Relaxed crystal structures

Ta4CoAs (I422), relaxed in r2SCAN:
{"group": "I422", "cell": {"a": 6.191, "c": 4.994}, "sites": [["Ta", "8j", 0.1593, 0.6593, 0.25], ["Co", "2a", 0, 0, 0], ["As", "2b", 0, 0, 0.5]]}

W4CoSi (I422), relaxed in r2SCAN:
{"group": "I422", "cell": {"a": 5.971, "c": 4.778}, "sites": [["W", "8j", 0.1586, 0.6586, 0.25], ["Co", "2a", 0, 0, 0], ["Si", "2b", 0, 0, 0.5]]}

W4CoB (I422), relaxed in r2SCAN:
{"group": "I422", "cell": {"a": 5.765, "c": 4.764}, "sites": [["W", "8j", 0.164, 0.664, 0.25], ["Co", "2a", 0, 0, 0], ["B", "2b", 0, 0, 0.5]]}

Re4CoB (I422), relaxed in r2SCAN:
{"group": "I422", "cell": {"a": 5.715, "c": 4.534}, "sites": [["Re", "8j", 0.1579, 0.6579, 0.25], ["Co", "2a", 0, 0, 0], ["B", "2b", 0, 0, 0.5]]}

Ta4CoIr (I422), relaxed in r2SCAN:
{"group": "I422", "cell": {"a": 6.224, "c": 5.068}, "sites": [["Ta", "8j", 0.1587, 0.6587, 0.25], ["Co", "2a", 0, 0, 0], ["Ir", "2b", 0, 0, 0.5]]}

W4CoOs (I422), relaxed in r2SCAN:
{"group": "I422", "cell": {"a": 6.069, "c": 4.909}, "sites": [["W", "8j", 0.1552, 0.6552, 0.25], ["Co", "2a", 0, 0, 0], ["Os", "2b", 0, 0, 0.5]]}

Re4CoSi (I422), relaxed in r2SCAN:
{"group": "I422", "cell": {"a": 5.931, "c": 4.566}, "sites": [["Re", "8j", 0.1478, 0.6478, 0.25], ["Co", "2a", 0, 0, 0], ["Si", "2b", 0, 0, 0.5]]}
